Relaxed structures: P63mc ZnO(11-20) on I-42d AgGaTe2(101)

3 cells of ZnO(11-20) on 2 of AgGaTe2(101), with [1-10-1] along [11-1]; the film is strained by +2.7% and −4.1% in the plane and +0.6% along its normal. The learned potential PET-MAD placed the film on the substrate, for up to three pairs of terminations. DFT then relaxed up to 6 Å on each side of the interface, with the rest of the substrate held and the rest of the film rigid, and the same atoms of each slab alone.

The strained slab of P63mc ZnO(11-20) alone (84 O and 84 Zn atoms), relaxed in r2SCAN+rVV10:
168
Lattice="-3.1598 6.8112 0 -9.4794 -6.8112 0 0 0 34.56" pbc="T T F"
O -6.236 -4.458 6.721
O -11.502 -2.187 6.721
O -8.645 -0.723 6.714
O -4.129 0.083 6.721
O -1.272 1.548 6.715
O -6.538 3.818 6.715
Zn -10.183 -3.498 6.962
Zn -5.232 -2.894 6.955
Zn -2.81 -1.228 6.962
Zn -10.498 -0.624 6.955
Zn -8.076 1.043 6.962
Zn -3.126 1.647 6.955
Zn -7.334 -4.581 8.303
Zn -7.976 -1.593 8.305
Zn -5.228 -0.04 8.303
Zn -0.603 0.678 8.305
Zn -5.869 2.948 8.305
Zn -3.121 4.501 8.303
O -8.857 -3.357 8.359
O -6.038 -1.837 8.361
O -11.304 0.434 8.361
O -6.75 1.184 8.359
O -3.931 2.704 8.361
O -4.644 5.725 8.359
Zn -9.959 -3.464 9.996
Zn -5.359 -2.719 9.994
O -11.487 -2.228 9.961
Zn -2.586 -1.193 9.996
O -8.679 -0.718 9.96
Zn -10.625 -0.449 9.994
O -4.114 0.043 9.961
Zn -7.852 1.077 9.996
O -1.306 1.553 9.96
Zn -3.252 1.822 9.994
O -9.38 2.313 9.961
O -6.572 3.823 9.96
Zn -7.312 -4.598 11.586
O -8.841 -3.366 11.597
O -6.055 -1.842 11.598
Zn -8 -1.577 11.587
Zn -5.206 -0.057 11.586
O -11.321 0.428 11.598
Zn -0.627 0.693 11.587
O -6.735 1.175 11.597
O -3.948 2.699 11.598
Zn -5.893 2.963 11.587
Zn -3.099 4.484 11.586
O -4.628 5.715 11.597
Zn -9.946 -3.466 13.213
Zn -5.367 -2.717 13.213
O -11.48 -2.235 13.213
Zn -2.573 -1.196 13.213
O -8.687 -0.714 13.213
Zn -10.633 -0.446 13.213
O -4.107 0.036 13.213
Zn -7.84 1.074 13.213
O -1.314 1.557 13.213
Zn -3.261 1.824 13.213
O -9.374 2.306 13.213
O -6.58 3.827 13.213
Zn -7.313 -4.602 14.838
O -8.847 -3.37 14.838
O -6.053 -1.849 14.839
Zn -8 -1.582 14.839
Zn -5.206 -0.061 14.838
O -11.32 0.421 14.839
Zn -0.627 0.689 14.839
O -6.741 1.171 14.838
O -3.947 2.692 14.839
Zn -5.894 2.959 14.839
Zn -3.1 4.48 14.838
O -4.634 5.712 14.838
Zn -9.946 -3.466 16.463
Zn -5.367 -2.717 16.464
O -11.48 -2.235 16.463
Zn -2.573 -1.196 16.463
O -8.687 -0.714 16.464
Zn -10.633 -0.446 16.464
O -4.107 0.036 16.463
Zn -7.84 1.074 16.463
O -1.314 1.557 16.464
Zn -3.261 1.824 16.464
O -9.374 2.306 16.463
O -6.58 3.827 16.464
Zn -7.313 -4.602 18.089
O -8.847 -3.37 18.089
O -6.053 -1.849 18.09
Zn -8 -1.582 18.09
Zn -5.206 -0.061 18.089
O -11.32 0.421 18.09
Zn -0.627 0.689 18.09
O -6.741 1.171 18.089
O -3.947 2.692 18.09
Zn -5.894 2.959 18.09
Zn -3.1 4.48 18.089
O -4.634 5.712 18.089
Zn -9.946 -3.466 19.714
Zn -5.367 -2.717 19.715
O -11.48 -2.235 19.714
Zn -2.573 -1.196 19.714
O -8.687 -0.714 19.715
Zn -10.633 -0.446 19.715
O -4.107 0.036 19.714
Zn -7.84 1.074 19.714
O -1.314 1.557 19.715
Zn -3.261 1.824 19.715
O -9.374 2.306 19.714
O -6.58 3.827 19.715
Zn -7.313 -4.602 21.34
O -8.847 -3.37 21.34
O -6.053 -1.849 21.34
Zn -8 -1.582 21.34
Zn -5.206 -0.061 21.34
O -11.32 0.421 21.34
Zn -0.627 0.689 21.34
O -6.741 1.171 21.34
O -3.947 2.692 21.34
Zn -5.894 2.959 21.34
Zn -3.1 4.48 21.34
O -4.634 5.712 21.34
Zn -9.946 -3.466 22.965
Zn -5.367 -2.717 22.966
O -11.48 -2.235 22.965
Zn -2.573 -1.196 22.965
O -8.687 -0.714 22.966
Zn -10.633 -0.446 22.966
O -4.107 0.036 22.965
Zn -7.84 1.074 22.965
O -1.314 1.557 22.966
Zn -3.261 1.824 22.966
O -9.374 2.306 22.965
O -6.58 3.827 22.966
Zn -7.333 -4.607 24.562
O -8.86 -3.374 24.595
O -6.045 -1.867 24.598
Zn -7.992 -1.595 24.565
Zn -5.226 -0.066 24.562
O -11.312 0.404 24.598
Zn -0.619 0.675 24.565
O -6.754 1.167 24.595
O -3.939 2.674 24.598
Zn -5.885 2.946 24.565
Zn -3.12 4.474 24.562
O -4.647 5.708 24.595
O -11.495 -2.234 26.197
O -8.671 -0.714 26.197
O -4.122 0.037 26.197
O -1.298 1.556 26.197
O -9.388 2.307 26.197
O -6.565 3.827 26.197
Zn -9.972 -3.456 26.257
Zn -5.344 -2.742 26.254
Zn -2.599 -1.186 26.257
Zn -10.61 -0.471 26.254
Zn -7.865 1.085 26.257
Zn -3.237 1.799 26.254
Zn -7.561 -4.645 27.584
Zn -7.859 -1.776 27.593
Zn -5.455 -0.104 27.584
Zn -0.486 0.495 27.593
Zn -5.753 2.765 27.593
Zn -3.348 4.437 27.584
O -8.87 -3.332 27.837
O -6.01 -1.87 27.844
O -1.498 -1.061 27.837
O -11.276 0.4 27.844
O -6.764 1.209 27.837
O -3.903 2.67 27.844

The interface (16 Ag, 16 Ga, 84 O, 32 Te and 84 Zn atoms), relaxed in r2SCAN+rVV10:
232
Lattice="-3.1598 6.8112 0 -9.4794 -6.8112 0 0 0 57.6" pbc="T T F"
Te -7.819 -5.548 6.948
Te -4.66 1.263 6.948
Te -7.886 -1.323 7.888
Te -4.727 5.488 7.888
Ga -6.712 -3.6 8.158
Ga -3.552 3.211 8.158
Ga -9.507 -6.21 8.816
Ga -6.348 0.601 8.816
Te -7.775 2.736 9.579
Te -1.456 2.736 9.579
Ag -9.338 -1.855 10.196
Ag -3.018 -1.855 10.196
Te -11.207 0.058 10.955
Te -4.888 0.058 10.955
Ag -9.51 2.126 11.659
Ag -3.191 2.126 11.659
Te -7.899 -2.535 12.474
Te -4.74 4.276 12.474
Ga -6.32 -0.518 13.075
Ga -3.16 6.293 13.075
Te -7.788 1.551 13.774
Te -1.468 1.551 13.774
Ga -9.479 -3.191 14.474
Ga -6.32 3.62 14.474
Te -11.059 -1.174 15.075
Te -4.74 -1.173 15.075
Ag -9.479 0.948 15.874
Ag -3.16 0.948 15.874
Te -8.011 -3.794 16.574
Te -4.852 3.017 16.574
Ag -6.32 -1.725 17.273
Ag -3.16 5.086 17.273
Te -7.899 0.396 18.072
Te -1.58 0.396 18.072
Ga -9.479 -4.398 18.673
Ga -6.32 2.414 18.673
Te -10.947 -2.328 19.373
Te -4.628 -2.328 19.373
Ga -9.479 -0.259 20.073
Ga -3.16 -0.259 20.073
Te -7.899 -5.053 20.673
Te -4.74 1.758 20.673
Ag -6.32 -2.932 21.472
Ag -3.16 3.88 21.472
Te -8.011 -0.863 22.172
Te -1.692 -0.862 22.172
Ag -9.479 -5.604 22.872
Ag -6.32 1.207 22.872
Te -1.566 3.338 23.645
Te -7.895 3.362 23.642
Ga -9.459 -1.468 24.294
Ga -3.119 -1.481 24.282
Te -4.667 0.537 24.955
Te -10.864 0.648 25.037
Ga -3.182 2.61 25.597
Ga -6.181 -4.118 25.747
Te -4.506 4.809 26.197
Te -7.983 -2.166 26.392
Ag -6.541 0.08 26.936
Ag -12.225 -0.035 27.258
Te -1.897 1.641 27.581
Te -7.563 2.525 27.599
Ag -3.416 -1.641 27.937
Ag -10.054 -2.797 28.034
O -9.504 -6.518 29.534
O -4.501 -0.452 29.482
Zn -3.709 1.341 29.469
Zn -5.946 -3.614 29.581
O -7.253 -2.198 29.612
O -5.051 2.696 29.552
Zn -4.125 4.341 29.623
O -2.215 4.435 29.606
Zn -8.733 -4.743 29.651
Zn -6.401 -0.512 29.687
O -10.08 1.468 29.708
Zn -10.976 -0.566 29.857
Zn -6.245 2.461 31.03
O -4.706 -3.208 31.12
Zn -3.861 -1.413 31.092
O -7.079 0.646 31.093
O -2.602 1.492 31.135
Zn -1.786 3.288 31.134
O -5.063 5.232 31.119
O -9.335 -3.843 31.225
Zn -8.364 -2.13 31.19
Zn -1.123 0.226 31.151
Zn -9.004 0.937 31.266
O -9.814 -0.858 31.361
O -4.498 -0.487 32.727
Zn -3.696 1.332 32.747
O -9.434 -6.523 32.763
Zn -8.568 -4.75 32.802
Zn -5.749 -3.203 32.787
O -7.269 -1.973 32.823
Zn -6.439 -0.182 32.785
O -9.782 1.836 32.829
O -5.236 2.553 32.757
O -2.465 4.093 32.804
Zn -4.411 4.348 32.767
Zn -11.074 -0.956 32.856
O -9.282 -3.862 34.405
O -4.669 -3.1 34.42
Zn -8.418 -2.081 34.397
Zn -3.842 -1.306 34.393
O -9.935 -0.84 34.441
Zn -1.055 0.199 34.394
O -7.146 0.684 34.393
Zn -9.091 0.941 34.425
O -2.598 1.417 34.39
Zn -6.308 2.477 34.389
Zn -1.752 3.203 34.399
O -5.059 5.224 34.4
O -9.433 -6.514 36.025
Zn -8.586 -4.726 36.025
Zn -5.792 -3.205 36.025
O -7.326 -1.973 36.025
Zn -11.058 -0.935 36.025
O -4.533 -0.452 36.025
Zn -6.479 -0.185 36.025
Zn -3.686 1.336 36.025
O -9.799 1.818 36.025
O -5.22 2.567 36.025
O -2.426 4.089 36.025
Zn -4.373 4.356 36.025
O -4.693 -3.109 37.65
Zn -8.425 -2.07 37.65
O -9.96 -0.838 37.65
Zn -1.052 0.2 37.65
O -2.587 1.432 37.65
Zn -6.319 2.471 37.65
O -9.272 -3.858 37.651
Zn -3.846 -1.32 37.651
O -7.166 0.683 37.651
Zn -9.113 0.95 37.651
Zn -1.74 3.221 37.651
O -5.059 5.224 37.651
O -9.433 -6.514 39.275
Zn -8.586 -4.726 39.276
Zn -5.792 -3.205 39.275
O -7.326 -1.973 39.275
Zn -11.058 -0.935 39.275
O -4.533 -0.452 39.276
Zn -6.479 -0.185 39.276
Zn -3.686 1.336 39.275
O -9.799 1.818 39.276
O -5.22 2.567 39.275
O -2.426 4.089 39.276
Zn -4.373 4.356 39.276
O -9.272 -3.858 40.901
O -4.693 -3.109 40.901
Zn -8.425 -2.07 40.901
Zn -3.846 -1.32 40.902
O -9.96 -0.838 40.901
Zn -1.052 0.2 40.901
O -7.166 0.683 40.901
Zn -9.113 0.95 40.902
O -2.587 1.432 40.901
Zn -6.319 2.471 40.901
Zn -1.74 3.221 40.902
O -5.059 5.224 40.901
O -9.433 -6.514 42.526
Zn -8.586 -4.726 42.527
Zn -5.792 -3.205 42.526
O -7.326 -1.973 42.526
Zn -11.058 -0.935 42.526
O -4.533 -0.452 42.527
Zn -6.479 -0.185 42.527
Zn -3.686 1.336 42.526
O -9.799 1.818 42.527
O -5.22 2.567 42.526
O -2.426 4.089 42.527
Zn -4.373 4.356 42.527
O -9.272 -3.858 44.152
O -4.693 -3.109 44.151
Zn -8.425 -2.07 44.151
Zn -3.846 -1.32 44.152
O -9.96 -0.838 44.151
Zn -1.052 0.2 44.151
O -7.166 0.683 44.152
Zn -9.113 0.95 44.152
O -2.587 1.432 44.151
Zn -6.319 2.471 44.151
Zn -1.74 3.221 44.152
O -5.059 5.224 44.152
O -9.433 -6.514 45.777
Zn -8.586 -4.726 45.778
Zn -5.792 -3.205 45.777
O -7.326 -1.973 45.777
Zn -11.058 -0.935 45.777
O -4.533 -0.452 45.778
Zn -6.479 -0.185 45.778
Zn -3.686 1.336 45.777
O -9.799 1.818 45.778
O -5.22 2.567 45.777
O -2.426 4.089 45.778
Zn -4.373 4.356 45.778
O -9.264 -3.876 47.41
O -4.706 -3.112 47.407
Zn -8.445 -2.075 47.374
Zn -3.838 -1.334 47.377
O -9.973 -0.842 47.407
Zn -1.072 0.195 47.374
O -7.158 0.665 47.41
Zn -9.104 0.936 47.377
O -2.6 1.429 47.407
Zn -6.339 2.465 47.374
Zn -1.731 3.207 47.377
O -5.051 5.206 47.41
O -9.447 -6.513 49.009
O -7.341 -1.972 49.009
O -4.517 -0.453 49.009
O -9.784 1.818 49.009
O -5.234 2.569 49.009
O -2.411 4.088 49.009
Zn -8.563 -4.751 49.066
Zn -5.818 -3.195 49.069
Zn -11.084 -0.925 49.069
Zn -6.456 -0.21 49.066
Zn -3.711 1.346 49.069
Zn -4.349 4.331 49.066
Zn -8.673 -2.113 50.396
Zn -3.705 -1.514 50.405
Zn -1.301 0.158 50.396
Zn -8.972 0.756 50.405
Zn -6.567 2.428 50.396
Zn -1.599 3.026 50.405
O -4.716 -3.07 50.649
O -9.983 -0.8 50.649
O -2.61 1.471 50.649
O -9.229 -3.879 50.656
O -7.122 0.661 50.656
O -5.016 5.202 50.656
